Relaxed crystal structures

BaCd2Sb2 (I4/mmm), relaxed in r2SCAN+rVV10:
{"group": "I4/mmm", "cell": {"a": 4.531, "c": 14.871}, "sites": [["Ba", "2a", 0, 0, 0], ["Cd", "4d", 0, 0.5, 0.25], ["Sb", "4e", 0, 0, 0.3753]]}

BaMg5Sb4 (I-4m2), relaxed in r2SCAN+rVV10:
{"group": "I-4m2", "cell": {"a": 4.593, "c": 28.291}, "sites": [["Ba", "2a", 0, 0, 0], ["Mg", "2c", 0, 0.5, 0.25], ["Mg", "4f", 0, 0.5, 0.1289], ["Mg", "4f", 0, 0.5, 0.8678], ["Sb", "4e", 0, 0, 0.4309], ["Sb", "4e", 0, 0, 0.1902]]}

BaMg5Sb4 (I-4), no spin, relaxed in r2SCAN+rVV10:
{"group": "I-4", "cell": {"a": 11.342, "c": 4.65}, "sites": [["Ba", "2a", 0, 0, 0], ["Mg", "2c", 0, 0.5, 0.25], ["Mg", "8g", 0.1664, 0.3044, 0.5537], ["Sb", "8g", 0.2621, 0.072, 0.5483]]}

BaMg5Sb4 (Pmmn), no spin, relaxed in r2SCAN+rVV10:
{"group": "Pmmn", "origin": 2, "cell": {"a": 4.603, "b": 4.596, "c": 28.181}, "sites": [["Ba", "2a", 0.25, 0.25, 0.8705], ["Mg", "2b", 0.25, 0.75, 0], ["Mg", "2b", 0.25, 0.75, 0.2588], ["Mg", "2b", 0.25, 0.75, 0.7378], ["Mg", "2b", 0.25, 0.75, 0.3802], ["Mg", "2b", 0.25, 0.75, 0.5035], ["Sb", "2a", 0.25, 0.25, 0.0612], ["Sb", "2a", 0.25, 0.25, 0.1989], ["Sb", "2a", 0.25, 0.25, 0.6797], ["Sb", "2a", 0.25, 0.25, 0.4401]]}

BaMg5Sb4 (Pmmn), relaxed in r2SCAN+rVV10:
{"group": "Pmmn", "origin": 2, "cell": {"a": 4.604, "b": 4.596, "c": 28.181}, "sites": [["Ba", "2a", 0.25, 0.25, 0.8705], ["Mg", "2b", 0.25, 0.75, 0], ["Mg", "2b", 0.25, 0.75, 0.2588], ["Mg", "2b", 0.25, 0.75, 0.7378], ["Mg", "2b", 0.25, 0.75, 0.3802], ["Mg", "2b", 0.25, 0.75, 0.5035], ["Sb", "2a", 0.25, 0.25, 0.0612], ["Sb", "2a", 0.25, 0.25, 0.1989], ["Sb", "2a", 0.25, 0.25, 0.6797], ["Sb", "2a", 0.25, 0.25, 0.4401]]}

BaMg5Sb4 (Pmmn), relaxed in r2SCAN:
{"group": "Pmmn", "origin": 2, "cell": {"a": 4.622, "b": 4.615, "c": 28.329}, "sites": [["Ba", "2a", 0.25, 0.25, 0.8701], ["Mg", "2b", 0.25, 0.75, 0], ["Mg", "2b", 0.25, 0.75, 0.2593], ["Mg", "2b", 0.25, 0.75, 0.7373], ["Mg", "2b", 0.25, 0.75, 0.3805], ["Mg", "2b", 0.25, 0.75, 0.5036], ["Sb", "2a", 0.25, 0.25, 0.0609], ["Sb", "2a", 0.25, 0.25, 0.1998], ["Sb", "2a", 0.25, 0.25, 0.6795], ["Sb", "2a", 0.25, 0.25, 0.4404]]}
